Relaxed structures: Fm-3m Pt(111) on I41/amd Zr9S2(001)

15 cells of Pt(111) on 1 of Zr9S2(001), with [31-4] along [100]; the film is strained by −0.5% and −4.3% in the plane and +3.3% along its normal. The learned potential PET-MAD placed the film on the substrate, for up to three pairs of terminations. DFT then relaxed up to 6 Å on each side of the interface, with the rest of the substrate held and the rest of the film rigid, and the same atoms of each slab alone.

The interface (90 Pt, 12 S and 54 Zr atoms), relaxed in r2SCAN+rVV10:
156
Lattice="9.7849 0 0 0 9.7849 0 0 0 40.32" pbc="T T F"
Zr 1.37 4.892 6.848
Zr 8.412 4.894 6.847
S 2.589 2.547 7.036
S 7.192 2.552 7.036
S 2.586 7.24 7.04
S 7.192 7.238 7.04
Zr 0 1.939 7.105
Zr 9.782 7.864 7.108
Zr 2.442 0.005 7.704
Zr 7.339 0.004 7.703
Zr 4.892 1.876 8.314
Zr 4.89 7.911 8.313
Zr 3.485 4.893 8.73
Zr 6.297 4.893 8.732
Zr 0 0 9.592
Zr 1.841 2.487 9.608
Zr 7.944 2.486 9.606
Zr -0.001 4.891 9.555
Zr 1.837 7.299 9.609
Zr 7.945 7.304 9.61
Zr 3.482 0.002 10.593
Zr 6.296 0 10.588
Zr 4.892 3.212 10.982
Zr 4.893 6.575 10.981
Zr 2.151 4.892 11.713
Zr 7.634 4.892 11.713
S 2.662 2.23 12.056
S 7.123 2.23 12.056
S 2.662 7.555 12.056
S 7.123 7.555 12.056
Zr 0 2.742 12.398
Zr 0 7.043 12.398
Zr 1.679 0 13.113
Zr 8.106 0 13.113
Zr 4.892 1.434 13.475
Zr 4.892 8.351 13.475
Zr 4.892 4.892 14.275
Zr 2.446 3.147 14.454
Zr 7.339 3.147 14.454
Zr 2.446 6.638 14.454
Zr 7.339 6.638 14.454
Zr 0 4.892 14.634
Zr 0.017 1.437 15.395
Zr 0 8.373 15.359
Zr 6.538 0.002 15.737
Zr 3.115 9.783 16.022
Zr 4.939 2.714 16.471
Zr 4.918 7.14 16.689
S 7.556 2.265 16.84
S 2.264 7.45 16.787
S 7.565 7.58 16.81
S 2.334 2.282 16.969
Zr 7.037 4.932 17.119
Zr 2.825 4.893 17.151
Zr 9.776 6.391 17.59
Zr 0.035 3.357 17.71
Zr 8.519 0.066 18.017
Zr 1.588 0.509 19.248
Zr 3.723 2.469 19.239
Zr 4.91 9.561 19.195
Zr 4.934 5.241 19.338
Zr 2.619 7.303 19.325
Zr 6.74 2.536 19.37
Zr 7.068 7.38 19.392
Pt 9.775 8.101 19.664
Pt 9.338 2.082 19.926
Pt 7.566 0.146 20.517
Zr 8.834 5.078 20.593
Zr 2.058 4.46 20.8
Pt 3.158 9.014 21.353
Pt 5.218 1.208 21.477
Pt 2.512 1.878 21.616
Pt 4.56 3.762 21.616
Pt 6.475 5.685 21.622
Pt 3.792 6.376 21.631
Pt 5.774 8.325 21.647
Pt 1.157 6.807 21.696
Pt 7.327 3.068 21.832
Pt 0.481 9.781 21.753
Pt 8.406 7.568 21.886
Pt 0.202 3.13 22.131
Pt 2.1 0.307 23.987
Pt 6.664 1.563 24.002
Pt 4.08 2.24 24.008
Pt 6.014 4.193 24.039
Pt 3.391 4.857 23.958
Pt 0.788 5.496 24.02
Pt 5.336 6.819 24.006
Pt 2.739 7.497 23.988
Pt 4.692 9.439 23.966
Pt 9.258 0.997 24.055
Pt 7.959 6.167 24.115
Pt 0.159 8.153 24.072
Pt 7.309 8.799 24.052
Pt 1.533 2.918 24.288
Pt 8.616 3.599 24.277
Pt 6.203 0.1 26.38
Pt 3.606 0.757 26.365
Pt 8.171 2.027 26.439
Pt 5.589 2.707 26.39
Pt 3.028 3.384 26.449
Pt 4.937 5.339 26.371
Pt 2.339 5.981 26.358
Pt 9.502 6.632 26.408
Pt 6.859 7.29 26.425
Pt 4.263 7.946 26.366
Pt 1.666 8.577 26.394
Pt 8.823 9.219 26.404
Pt 1.003 1.384 26.454
Pt 0.385 4.041 26.487
Pt 7.524 4.682 26.459
Pt 7.77 0.529 28.741
Pt 5.161 1.181 28.741
Pt 2.552 1.833 28.741
Pt 9.727 2.486 28.741
Pt 7.118 3.138 28.741
Pt 4.508 3.791 28.741
Pt 1.899 4.443 28.741
Pt 9.075 5.095 28.741
Pt 6.465 5.747 28.741
Pt 3.856 6.4 28.741
Pt 1.247 7.052 28.741
Pt 8.422 7.704 28.741
Pt 5.813 8.357 28.741
Pt 3.204 9.009 28.741
Pt 0.595 9.661 28.741
Pt 2.12 0.306 31.071
Pt 9.296 0.958 31.071
Pt 6.687 1.61 31.071
Pt 4.077 2.263 31.071
Pt 1.468 2.915 31.071
Pt 8.644 3.567 31.071
Pt 6.034 4.22 31.071
Pt 3.425 4.872 31.071
Pt 0.816 5.524 31.071
Pt 7.991 6.176 31.071
Pt 5.382 6.829 31.071
Pt 2.773 7.481 31.071
Pt 0.163 8.133 31.071
Pt 7.339 8.786 31.071
Pt 4.73 9.438 31.071
Pt 6.256 0.086 33.444
Pt 3.646 0.738 33.444
Pt 1.037 1.39 33.444
Pt 8.213 2.042 33.444
Pt 5.603 2.695 33.444
Pt 2.994 3.347 33.444
Pt 0.385 3.999 33.444
Pt 7.56 4.652 33.444
Pt 4.951 5.304 33.444
Pt 2.342 5.957 33.444
Pt 9.517 6.609 33.444
Pt 6.908 7.261 33.444
Pt 4.299 7.913 33.444
Pt 1.69 8.566 33.444
Pt 8.865 9.218 33.444

The slab of I41/amd Zr9S2(001) alone (12 S and 54 Zr atoms), relaxed in r2SCAN+rVV10:
66
Lattice="9.7849 0 0 0 9.7849 0 0 0 26.88" pbc="T T F"
Zr 1.37 4.892 6.819
Zr 8.412 4.894 6.818
S 2.589 2.547 7.007
S 7.192 2.552 7.007
S 2.586 7.24 7.011
S 7.192 7.238 7.011
Zr 0 1.939 7.076
Zr 9.782 7.864 7.079
Zr 2.442 0.005 7.675
Zr 7.339 0.004 7.674
Zr 4.892 1.876 8.285
Zr 4.89 7.911 8.284
Zr 3.485 4.893 8.701
Zr 6.297 4.893 8.703
Zr -0.001 4.891 9.526
Zr 0 0 9.563
Zr 1.841 2.487 9.579
Zr 7.944 2.486 9.577
Zr 1.837 7.299 9.58
Zr 7.945 7.304 9.581
Zr 3.482 0.002 10.564
Zr 6.296 0 10.559
Zr 4.892 3.212 10.953
Zr 4.893 6.575 10.952
Zr 2.151 4.892 11.684
Zr 7.634 4.892 11.684
S 2.662 2.23 12.027
S 7.123 2.23 12.027
S 2.662 7.555 12.027
S 7.123 7.555 12.027
Zr 0 2.742 12.369
Zr 0 7.043 12.369
Zr 1.679 0 13.084
Zr 8.106 0 13.084
Zr 4.892 1.434 13.446
Zr 4.892 8.351 13.446
Zr 4.892 4.892 14.246
Zr 2.446 3.147 14.425
Zr 7.339 3.147 14.425
Zr 2.446 6.638 14.425
Zr 7.339 6.638 14.425
Zr 0 4.892 14.605
Zr 0 1.446 15.446
Zr 0 8.339 15.444
Zr 3.166 0 15.775
Zr 6.619 0 15.775
Zr 4.893 2.698 16.519
Zr 4.893 7.088 16.521
S 2.244 2.243 16.842
S 7.541 2.242 16.842
S 2.243 7.543 16.841
S 7.542 7.543 16.841
Zr 2.713 4.893 17.168
Zr 7.073 4.893 17.168
Zr 1.374 0 18.138
Zr 8.411 0 18.138
Zr 0 3.252 18.075
Zr 0 6.531 18.076
Zr 4.892 9.783 18.442
Zr 3.119 2.43 19.243
Zr 6.666 2.429 19.243
Zr 3.11 7.353 19.244
Zr 6.675 7.353 19.244
Zr 4.892 4.892 19.37
Zr 1.774 4.891 20.038
Zr 8.011 4.891 20.038

The strained slab of Fm-3m Pt(111) alone (90 Pt atoms), relaxed in r2SCAN+rVV10:
90
Lattice="9.7849 0 0 0 9.7849 0 0 0 25.6" pbc="T T F"
Pt 7.707 0.569 6.986
Pt 5.097 1.222 6.986
Pt 2.488 1.874 6.985
Pt 9.664 2.526 6.986
Pt 7.054 3.179 6.986
Pt 4.445 3.831 6.985
Pt 1.836 4.483 6.986
Pt 9.011 5.135 6.986
Pt 6.402 5.788 6.985
Pt 3.793 6.44 6.986
Pt 1.183 7.092 6.986
Pt 8.359 7.745 6.985
Pt 5.75 8.397 6.986
Pt 3.14 9.049 6.986
Pt 0.531 9.702 6.985
Pt 2.075 0.348 9.329
Pt 9.25 1 9.329
Pt 6.641 1.652 9.33
Pt 4.032 2.305 9.329
Pt 1.422 2.957 9.329
Pt 8.598 3.609 9.33
Pt 5.988 4.261 9.329
Pt 3.379 4.914 9.329
Pt 0.77 5.566 9.33
Pt 7.945 6.218 9.329
Pt 5.336 6.871 9.329
Pt 2.727 7.523 9.33
Pt 0.118 8.175 9.329
Pt 7.293 8.828 9.329
Pt 4.684 9.48 9.33
Pt 6.25 0.109 11.648
Pt 3.641 0.761 11.648
Pt 1.032 1.414 11.647
Pt 8.207 2.066 11.648
Pt 5.598 2.718 11.648
Pt 2.989 3.371 11.647
Pt 0.379 4.023 11.648
Pt 7.555 4.675 11.648
Pt 4.946 5.327 11.647
Pt 2.336 5.98 11.648
Pt 9.512 6.632 11.648
Pt 6.903 7.284 11.647
Pt 4.293 7.937 11.648
Pt 1.684 8.589 11.648
Pt 8.86 9.242 11.647
Pt 7.805 0.526 13.966
Pt 5.196 1.178 13.966
Pt 2.586 1.83 13.966
Pt 9.762 2.483 13.966
Pt 7.152 3.135 13.966
Pt 4.543 3.788 13.966
Pt 1.934 4.44 13.966
Pt 9.109 5.092 13.966
Pt 6.5 5.744 13.966
Pt 3.891 6.397 13.966
Pt 1.282 7.049 13.966
Pt 8.457 7.701 13.966
Pt 5.848 8.354 13.966
Pt 3.239 9.006 13.966
Pt 0.629 9.658 13.966
Pt 2.155 0.303 16.296
Pt 9.331 0.955 16.296
Pt 6.721 1.607 16.296
Pt 4.112 2.26 16.296
Pt 1.503 2.912 16.296
Pt 8.678 3.564 16.296
Pt 6.069 4.217 16.296
Pt 3.46 4.869 16.296
Pt 0.85 5.521 16.296
Pt 8.026 6.174 16.296
Pt 5.417 6.826 16.296
Pt 2.807 7.478 16.296
Pt 0.198 8.13 16.296
Pt 7.374 8.783 16.296
Pt 4.764 9.435 16.296
Pt 6.29 0.083 18.669
Pt 3.681 0.735 18.669
Pt 1.072 1.387 18.669
Pt 8.247 2.039 18.669
Pt 5.638 2.692 18.669
Pt 3.029 3.344 18.669
Pt 0.419 3.997 18.669
Pt 7.595 4.649 18.669
Pt 4.986 5.301 18.669
Pt 2.376 5.954 18.669
Pt 9.552 6.606 18.669
Pt 6.943 7.258 18.669
Pt 4.333 7.91 18.669
Pt 1.724 8.563 18.669
Pt 8.9 9.215 18.669
